Relaxed surfaces of Fe3Al6Co (P4/mmm)

Miller indices refer to the conventional cell with roughly a = 2.9 Å, c = 28.1 Å. A slab's termination, or an adsorbate's site, needn't be the most stable one. Unless it was free, the lattice is the bulk crystal's, which may come from another functional.

A (001) slab (24 Al, 4 Co and 12 Fe atoms, net moment 2.8 μB), relaxed in r2SCAN with the first 26 atoms held:
40
Lattice="4.2167 0 0 0 4.22 0 0 0 40.4139" pbc="T T F"
Al 2.108 0 12.453
Al 0 2.11 12.454
Fe 0 0 13.845
Fe 2.108 2.11 13.845
Al 2.108 0 15.236
Al 0 2.11 15.236
Fe 0 0 16.528
Fe 2.108 2.11 16.55
Al 2.108 0 17.966
Al 0 2.11 17.965
Co 0 0 19.405
Co 2.108 2.11 19.402
Al 2.108 0 20.618
Al 0 2.11 20.619
Al 0 0 22.274
Al 2.108 2.11 22.271
Fe 2.108 0 23.575
Fe 0 2.11 23.572
Al 0 0 24.869
Al 2.108 2.11 24.869
Al 2.108 0 26.507
Al 0 2.11 26.508
Fe 0 0 27.808
Fe 2.108 2.11 27.808
Al 2.108 0 29.108
Al 0 2.11 29.107
Al 2.108 0 7.079
Al 0 2.11 7.08
Co 0 0 8.242
Co 2.108 2.11 8.231
Al 2.108 0 9.723
Al 0 2.11 9.723
Fe 2.108 2.11 11.129
Fe 0 0 11.164
Al 0 0 30.766
Al 2.108 2.11 30.766
Fe 2.108 0 32.101
Fe 0 2.11 32.101
Al 0 0 33.38
Al 2.108 2.11 33.38

A (001) slab (24 Al, 4 Co and 12 Fe atoms, net moment 3.1 μB), relaxed in r2SCAN with the first 28 atoms held:
40
Lattice="4.2167 0 0 0 4.22 0 0 0 40.4276" pbc="T T F"
Al 0 0 11.309
Al 2.108 2.11 11.309
Fe 2.108 0 12.603
Fe 0 2.11 12.606
Al 0 0 13.905
Al 2.108 2.11 13.907
Al 2.108 0 15.56
Al 0 2.11 15.559
Co 0 0 16.773
Co 2.108 2.11 16.776
Al 2.108 0 18.212
Al 0 2.11 18.213
Fe 0 0 19.65
Fe 2.108 2.11 19.628
Al 2.108 0 20.942
Al 0 2.11 20.942
Fe 0 0 22.334
Fe 2.108 2.11 22.334
Al 2.108 0 23.725
Al 0 2.11 23.725
Fe 0 0 25.017
Fe 2.108 2.11 25.039
Al 2.108 0 26.455
Al 0 2.11 26.454
Co 0 0 27.894
Co 2.108 2.11 27.891
Al 2.108 0 29.107
Al 0 2.11 29.108
Al 2.108 0 7.036
Al 0 2.11 7.035
Fe 0 0 8.313
Fe 2.108 2.11 8.314
Al 0 2.11 9.65
Al 2.108 0 9.651
Al 0 0 30.783
Al 2.108 2.11 30.781
Fe 2.108 0 32.129
Fe 0 2.11 32.121
Al 0 0 33.395
Al 2.108 2.11 33.394
